Relaxed structures from a DFT study of a free-standing (-111) film of 5 cation layers cut from monoclinic (P21/c) ZrO2; with 4 HF taken up on each face per 44 Å² cell

They can include metastable forms, forms that only their symmetry keeps from distorting, and reference structures, such as a clean host or a free molecule. Many lattices were held, and may come from another functional. Learned potentials proposed many of the starting structures, and made any amorphous part.

A film (8 F, 8 H, 40 O and 20 Zr atoms), relaxed in r2SCAN+rVV10:
76
Lattice="6.7597 0 0 3.2553 6.5656 0 0 0 32.1" pbc="T T F"
H 4.431 0.899 7.018
H 0.839 1.537 7.189
H 4.536 2.462 7.161
F 3.747 3.953 7.263
O 4.992 1.603 7.363
O 1.573 1.885 7.709
H 1.549 2.864 7.69
F 5.233 6.001 8.21
F 8.348 4.415 8.43
F 6.649 0.104 9.111
O 5.621 3.57 9.077
Zr 3.74 4.517 9.203
O 3.383 2.512 9.612
Zr 2.1 0.911 9.733
Zr 5.325 1.659 9.71
O 4.016 0.042 9.786
Zr 7.071 4.598 10.097
O 7.351 2.24 10.405
O 5.072 5.516 10.644
O 9.071 4.711 10.863
O 5.17 1.892 11.681
O 2.366 1.157 11.996
O 6.884 4.295 12.172
Zr 7.147 2.062 12.541
O 0.172 0.048 12.746
Zr 5.375 5.714 12.807
Zr 8.894 5.028 12.897
O 4.064 4.126 13.035
Zr 3.85 2.093 13.246
O 7.372 6.434 13.545
O 1.877 3.027 13.73
O 5.82 2.258 14.123
O 5.185 6.083 14.815
O 9.13 5.291 15.182
O 3.633 1.867 15.375
Zr 7.151 6.21 15.702
O 6.94 4.181 15.885
Zr 2.133 3.291 15.972
Zr 5.632 2.599 16.128
O 7.584 1.709 16.215
Zr 3.87 6.246 16.398
O 4.132 4.023 16.726
O 5.394 0.599 16.918
O 5.835 6.374 17.286
O 1.944 3.631 17.977
O 5.888 2.863 18.37
O 3.648 6.022 18.556
Zr 3.915 3.797 18.854
O 3.7 1.764 19.066
Zr 5.63 0.862 19.203
Zr 2.389 0.175 19.293
O 7.592 5.841 19.354
Zr 7.378 3.827 19.559
O 0.881 1.595 19.928
O 5.399 4.732 20.105
O 2.595 3.999 20.419
O 5.454 1.178 21.237
O 2.694 0.373 21.456
O 7.175 3.65 21.696
Zr 0.695 1.292 22.004
O 3.751 5.848 22.316
Zr 2.442 4.231 22.391
Zr 5.667 4.979 22.368
O 4.384 3.378 22.488
Zr 4.027 1.374 22.898
O 2.145 2.32 23.023
F 7.877 5.786 22.987
F 6.178 1.475 23.67
F 5.79 6.455 23.892
H 6.214 3.027 24.412
O 6.19 4.005 24.392
O 2.773 4.287 24.737
F 4.02 1.939 24.838
H 3.23 3.429 24.939
H 6.923 4.354 24.913
H 3.333 4.992 25.082

A film (8 F, 8 H, 40 O and 20 Zr atoms), relaxed in r2SCAN+rVV10:
76
Lattice="6.7597 0 0 3.2553 6.5656 0 0 0 32.9" pbc="T T F"
O 3.557 2.415 6.999
H 3.563 3.361 7.222
H 2.778 2.031 7.434
H 4.719 1.709 7.65
H 5.739 0.437 7.861
F 3.804 4.899 8.219
O 5.422 1.259 8.251
F 1.952 0.903 8.661
F 8.386 4.25 9.321
O 5.58 3.584 9.837
F 6.774 0.056 10.14
Zr 3.671 4.448 10.131
Zr 5.36 1.631 10.437
O 3.421 2.457 10.401
Zr 2.116 0.911 10.612
O 7.283 6.548 10.557
Zr 7.075 4.537 10.9
O 7.36 2.276 11.201
O 5.112 5.493 11.39
O 9.057 4.65 11.745
O 5.172 1.871 12.466
O 2.358 1.146 12.841
O 6.86 4.279 13.004
Zr 7.128 2.052 13.35
O 0.17 0.027 13.538
Zr 5.369 5.7 13.631
Zr 8.874 5.015 13.746
O 4.067 4.114 13.859
Zr 3.863 2.082 14.046
O 7.366 6.423 14.369
O 1.871 3.016 14.553
O 5.822 2.229 14.938
O 5.178 6.07 15.629
O 9.126 5.283 16.005
O 3.634 1.855 16.188
Zr 7.145 6.202 16.522
O 6.934 4.169 16.69
Zr 2.131 3.274 16.782
Zr 5.627 2.589 16.944
O 7.58 1.697 17.039
Zr 3.863 6.235 17.218
O 4.127 4.012 17.54
O 5.388 0.589 17.737
O 5.828 6.359 18.102
O 1.937 3.625 18.789
O 5.88 2.854 19.182
O 3.642 6.011 19.372
Zr 3.906 3.787 19.667
O 3.692 1.754 19.877
Zr 5.622 0.853 20.016
Zr 2.381 0.165 20.11
O 7.585 5.832 20.17
Zr 7.371 3.817 20.371
O 0.872 1.586 20.74
O 5.392 4.722 20.919
O 2.587 3.986 21.233
O 5.445 1.173 22.049
O 2.685 0.365 22.268
O 7.166 3.64 22.509
Zr 0.686 1.284 22.816
O 3.742 5.839 23.125
Zr 2.433 4.222 23.203
Zr 5.658 4.969 23.18
O 4.375 3.37 23.303
Zr 4.018 1.365 23.709
O 2.136 2.311 23.835
F 7.867 5.777 23.795
F 6.168 1.465 24.481
F 5.781 6.445 24.701
H 6.206 3.017 25.224
O 6.184 3.996 25.205
F 4.01 1.929 25.648
O 2.76 4.278 25.554
H 6.918 4.343 25.725
H 3.217 3.419 25.754
H 3.32 4.982 25.901

A film (8 F, 8 H, 40 O and 20 Zr atoms), relaxed in r2SCAN+rVV10:
76
Lattice="6.7597 0 0 3.2553 6.5656 0 0 0 33.2" pbc="T T F"
O 3.546 2.402 7.009
H 3.553 3.348 7.233
H 2.766 2.019 7.444
H 4.706 1.693 7.662
H 5.724 0.419 7.874
F 3.794 4.886 8.235
O 5.407 1.242 8.263
F 1.933 0.896 8.671
F 8.375 4.232 9.333
O 5.568 3.566 9.849
Zr 3.658 4.43 10.144
F 6.76 0.038 10.153
O 3.409 2.439 10.413
Zr 5.348 1.614 10.45
Zr 2.103 0.895 10.622
O 7.27 6.53 10.568
Zr 7.063 4.518 10.91
O 7.346 2.258 11.212
O 5.1 5.476 11.401
O 9.044 4.63 11.758
O 5.157 1.858 12.479
O 2.344 1.131 12.852
O 6.847 4.261 13.015
Zr 7.113 2.035 13.364
O 0.156 0.008 13.542
Zr 5.356 5.684 13.638
Zr 8.861 4.996 13.758
O 4.056 4.097 13.876
Zr 3.849 2.065 14.059
O 7.352 6.406 14.375
O 1.858 2.998 14.568
O 5.809 2.201 14.955
O 5.164 6.068 15.635
O 9.112 5.271 16.014
O 3.619 1.84 16.202
Zr 7.132 6.188 16.527
O 6.919 4.152 16.679
Zr 2.116 3.259 16.8
Zr 5.61 2.585 16.96
O 7.569 1.685 17.078
Zr 3.852 6.216 17.223
O 4.105 4 17.55
O 5.375 0.576 17.748
O 5.819 6.316 18.107
O 1.914 3.646 18.805
O 5.862 2.863 19.195
O 3.628 5.998 19.381
Zr 3.878 3.784 19.699
O 3.664 1.742 19.834
Zr 5.603 0.854 19.988
Zr 2.364 0.155 20.106
O 7.575 5.835 20.206
Zr 7.367 3.815 20.402
O 0.844 1.574 20.729
O 5.383 4.717 20.953
O 2.578 3.946 21.274
O 5.401 1.262 22.019
O 2.65 0.396 22.244
O 7.145 3.599 22.541
Zr 0.657 1.303 22.797
O 3.745 5.864 23.141
Zr 5.664 4.987 23.193
Zr 2.428 4.234 23.301
O 4.368 3.404 23.413
F 7.837 5.833 23.526
Zr 3.998 1.371 23.626
O 2.133 2.264 23.833
F 6.064 1.457 24.489
F 5.924 6.467 24.709
H 6.453 3.035 25.056
O 6.369 3.998 25.194
F 2.293 4.37 25.375
H 7.242 4.299 25.525
O 3.861 2.117 25.845
H 3.197 2.841 25.839
H 4.665 2.522 26.191

A film (8 F, 8 H, 40 O and 20 Zr atoms), relaxed in r2SCAN+rVV10:
76
Lattice="6.7597 0 0 3.2553 6.5656 0 0 0 33.2" pbc="T T F"
O 0.422 0.447 6.988
H 3.589 6.063 7.19
H 6.375 0.85 7.359
H 1.53 0.735 7.837
H 3.157 1.133 8.16
F 3.912 4.671 8.236
F 5.024 1.375 8.438
O 2.303 0.873 8.549
F 8.364 4.375 9.38
F 5.694 3.587 9.752
O 0.183 0.141 10.112
Zr 3.62 4.545 10.167
Zr 5.414 1.483 10.419
O 3.441 2.525 10.46
O 4.032 0.001 10.706
Zr 2.089 0.933 10.681
Zr 7.132 4.55 11.032
O 7.38 2.387 11.254
O 5.176 5.374 11.432
O 9.047 4.723 11.819
O 5.196 1.891 12.496
O 2.344 1.127 12.859
O 6.89 4.285 13.119
Zr 7.12 2.049 13.397
O 0.178 0.02 13.598
Zr 5.369 5.695 13.684
Zr 8.882 5.014 13.845
O 4.076 4.114 13.928
Zr 3.883 2.074 14.066
O 7.367 6.441 14.418
O 1.893 2.992 14.604
O 5.827 2.211 14.992
O 5.181 6.088 15.678
O 9.127 5.29 16.056
O 3.642 1.856 16.241
Zr 7.146 6.213 16.567
O 6.938 4.168 16.693
Zr 2.137 3.265 16.843
Zr 5.622 2.617 16.994
O 7.586 1.704 17.141
Zr 3.874 6.227 17.264
O 4.115 4.019 17.586
O 5.396 0.595 17.784
O 5.838 6.322 18.149
O 1.927 3.693 18.845
O 5.864 2.91 19.228
O 3.645 6.002 19.418
O 3.675 1.76 19.826
Zr 3.884 3.809 19.761
Zr 5.616 0.875 19.974
Zr 2.378 0.184 20.147
O 7.594 5.867 20.267
Zr 7.381 3.839 20.446
O 0.827 1.594 20.709
O 5.415 4.757 21.016
O 2.582 3.909 21.338
O 5.42 1.292 22.019
O 2.61 0.572 22.273
O 7.153 3.542 22.583
Zr 7.377 1.337 22.779
O 3.732 5.893 23.027
Zr 5.694 4.997 23.255
Zr 2.386 4.405 23.356
O 4.351 3.422 23.53
Zr 4.068 1.29 23.623
O 7.729 5.84 23.618
F 2.072 2.314 23.979
F 6.122 1.461 24.485
F 2.398 0.002 24.726
H 6.233 3.094 25.28
O 6.344 4.061 25.273
F 2.392 4.284 25.421
H 7.257 4.252 25.564
O 3.836 1.944 25.849
H 3.413 2.833 25.841
H 3.17 1.343 26.212

A film (8 F, 8 H, 40 O and 20 Zr atoms), relaxed in r2SCAN+rVV10:
76
Lattice="6.7597 0 0 3.2553 6.5656 0 0 0 33" pbc="T T F"
H 4.445 0.889 7.008
H 4.486 2.446 7.195
H 0.803 1.565 7.251
F 3.765 4.029 7.309
O 4.981 1.606 7.366
H 1.644 2.844 7.645
O 1.617 1.87 7.674
F 5.442 5.943 8.278
F 8.321 4.461 8.454
F 5.705 3.531 8.907
O 6.77 0.137 9.23
Zr 3.674 4.657 9.22
O 3.417 2.517 9.559
Zr 2.074 0.93 9.743
Zr 5.36 1.54 9.708
O 4.028 0.04 9.956
Zr 7.111 4.585 10.161
O 7.352 2.369 10.411
O 5.128 5.339 10.665
O 9.056 4.691 10.904
O 5.185 1.939 11.675
O 2.338 1.141 11.975
O 6.911 4.3 12.249
Zr 7.143 2.068 12.55
O 0.166 0.039 12.723
Zr 5.371 5.704 12.812
Zr 8.895 5.026 12.95
O 4.064 4.126 13.091
Zr 3.857 2.087 13.24
O 7.367 6.455 13.553
O 1.888 3 13.749
O 5.821 2.234 14.138
O 5.179 6.095 14.82
O 9.122 5.293 15.187
O 3.634 1.868 15.387
Zr 7.144 6.218 15.703
O 6.936 4.184 15.872
Zr 2.133 3.281 15.987
Zr 5.621 2.618 16.145
O 7.579 1.713 16.258
Zr 3.87 6.237 16.402
O 4.115 4.026 16.741
O 5.391 0.597 16.919
O 5.832 6.379 17.291
O 1.937 3.651 17.994
O 5.869 2.884 18.379
O 3.649 6.003 18.553
Zr 3.877 3.804 18.916
Zr 5.64 0.862 19.135
O 3.689 1.765 19.064
Zr 2.393 0.182 19.288
O 7.582 5.854 19.369
Zr 7.402 3.826 19.587
O 0.872 1.59 19.862
O 5.417 4.753 20.121
O 2.565 3.995 20.486
O 5.476 1.144 21.163
O 2.586 0.5 21.55
O 7.141 3.487 21.727
Zr 7.391 1.322 21.949
Zr 5.672 4.943 22.301
O 3.731 5.873 22.283
O 4.32 3.348 22.518
Zr 2.348 4.39 22.565
Zr 4.143 1.329 22.814
O 7.579 5.732 22.87
F 2.067 2.287 23.232
F 6.157 1.5 23.602
O 5.461 4.997 24.433
F 2.74 4.498 24.546
F 3.85 1.204 24.745
H 4.606 4.739 24.821
H 6.233 5.138 25.145
H 8.147 5.026 25.623
H 7.428 6.379 25.785
O 7.34 5.43 25.992

A film (8 F, 8 H, 40 O and 20 Zr atoms), relaxed in r2SCAN+rVV10:
76
Lattice="6.7597 0 0 3.2553 6.5656 0 0 0 32.1" pbc="T T F"
H 4.441 0.874 7.011
H 0.809 1.552 7.246
H 4.485 2.432 7.195
F 3.769 4.014 7.306
O 4.98 1.591 7.365
H 1.644 2.833 7.646
O 1.618 1.858 7.674
F 5.445 5.932 8.27
F 8.324 4.448 8.448
F 5.708 3.518 8.901
O 6.773 0.121 9.226
Zr 3.677 4.642 9.218
O 3.42 2.502 9.555
Zr 2.078 0.914 9.738
Zr 5.364 1.526 9.703
O 4.032 0.025 9.951
Zr 7.115 4.57 10.158
O 7.355 2.355 10.404
O 5.132 5.325 10.66
O 9.059 4.674 10.901
O 5.187 1.931 11.669
O 2.341 1.127 11.969
O 6.913 4.286 12.245
Zr 7.147 2.054 12.542
O 0.168 0.024 12.708
Zr 5.373 5.69 12.81
Zr 8.895 5.016 12.948
O 4.068 4.114 13.098
Zr 3.858 2.071 13.233
O 7.367 6.443 13.547
O 1.89 2.987 13.741
O 5.825 2.206 14.13
O 5.176 6.106 14.814
O 9.123 5.29 15.182
O 3.636 1.859 15.383
Zr 7.142 6.211 15.705
O 6.933 4.172 15.839
Zr 2.132 3.277 15.976
Zr 5.624 2.605 16.127
O 7.583 1.709 16.264
Zr 3.869 6.236 16.4
O 4.12 4.023 16.72
O 5.393 0.592 16.922
O 5.835 6.341 17.291
O 1.931 3.677 17.973
O 5.866 2.896 18.362
O 3.644 6.005 18.557
Zr 3.898 3.811 18.87
O 3.687 1.768 19.005
Zr 5.62 0.867 19.157
Zr 2.383 0.192 19.295
O 7.588 5.858 19.396
Zr 7.368 3.828 19.562
O 0.842 1.597 19.859
O 5.415 4.755 20.135
O 2.569 3.952 20.434
O 5.457 1.208 21.203
O 2.624 0.558 21.444
O 7.161 3.527 21.699
Zr 7.401 1.312 21.946
O 3.725 5.857 22.152
Zr 2.393 4.356 22.4
Zr 5.679 4.968 22.366
O 4.337 3.379 22.548
Zr 4.079 1.24 22.887
O 7.743 5.76 22.877
F 2.048 2.364 23.202
F 6.191 1.434 23.656
F 5.566 6.516 23.834
O 6.137 4.024 24.431
H 6.111 3.049 24.459
O 2.779 4.293 24.737
F 3.988 1.868 24.799
H 3.274 3.453 24.908
H 6.948 4.33 24.858
H 3.318 5.011 25.089
